Relaxed point defects in Pd6Al5 (Immm)

Each is one defect in a periodic cell, named by the atoms that it adds and removes. Nearby atoms may have rearranged, and its site needn't be the most stable one. Unless it was free, the lattice is the bulk crystal's, which may come from another functional.

One interstitial Si atom (Al30Pd36Si), relaxed in r2SCAN with the lattice free:
67
Lattice="-6.4558 -2.9373 6.461 -6.4558 2.9373 -6.461 0 -5.9265 -12.9455" pbc="T T T"
Al -6.439 -2.97 -17.267
Pd -6.437 -4.437 -15.066
Pd -6.439 -1.525 -15.047
Al -10.734 -5.909 -12.956
Al -6.447 -5.909 -12.956
Al -2.135 -5.844 -12.959
Pd -8.591 -4.427 -12.953
Pd -4.297 -4.419 -12.958
Al -6.447 -0.048 -12.931
Al -8.591 -5.908 -10.813
Al -4.286 -5.907 -10.806
Pd -10.742 -4.431 -10.839
Pd -6.439 -4.431 -10.839
Pd -2.135 -4.429 -10.829
Al -8.591 -2.981 -10.762
Al -4.284 -2.981 -10.755
Pd -6.437 -1.519 -10.82
Al -10.74 -5.913 -8.67
Al -6.441 -5.913 -8.67
Al -2.135 -5.913 -8.663
Al -6.411 -0.021 -8.68
Pd -8.591 -7.385 -8.642
Pd -4.289 -7.374 -8.605
Pd -8.591 -4.465 -8.596
Pd -4.287 -4.463 -8.586
Al -10.742 -2.987 -8.619
Al -6.439 -2.987 -8.619
Al -2.135 -2.986 -8.612
Pd -4.286 -1.5 -8.581
Pd -8.591 -1.479 -8.546
Pd -6.429 -7.356 -6.497
Pd -10.752 -4.475 -6.467
Pd -6.429 -4.475 -6.467
Pd -2.135 -4.467 -6.472
Al -8.591 -3.05 -6.466
Al -4.278 -2.985 -6.47
Pd -10.719 -1.479 -6.47
Pd -6.463 -1.479 -6.47
Pd -2.135 -1.477 -6.471
Si -8.591 -0.015 -6.47
Pd -6.463 1.448 -6.471
Pd -4.289 -4.457 -4.359
Pd -8.591 -1.473 -4.373
Pd -4.289 -1.478 -4.373
Pd -8.591 1.449 -4.395
Pd -4.286 1.47 -4.36
Al -6.441 -5.918 -4.294
Pd -8.591 -4.447 -4.322
Al -10.744 -2.972 -4.32
Al -6.437 -2.972 -4.32
Al -2.135 -2.971 -4.323
Al -10.77 -0.009 -4.261
Al -6.411 -0.009 -4.261
Al -8.591 -2.959 -2.167
Al -4.314 -2.959 -2.219
Al -8.591 0.004 -2.157
Al -4.289 0.005 -2.16
Pd -6.439 -4.437 -2.12
Pd -10.745 -1.489 -2.107
Pd -6.436 -1.489 -2.107
Pd -2.135 -1.494 -2.107
Pd -8.591 -1.491 -0.009
Pd -4.263 -1.489 -0.01
Pd -6.436 -4.415 2.088
Al -8.591 -2.945 2.148
Pd -6.439 -1.467 2.101
Al -6.437 -2.933 4.301
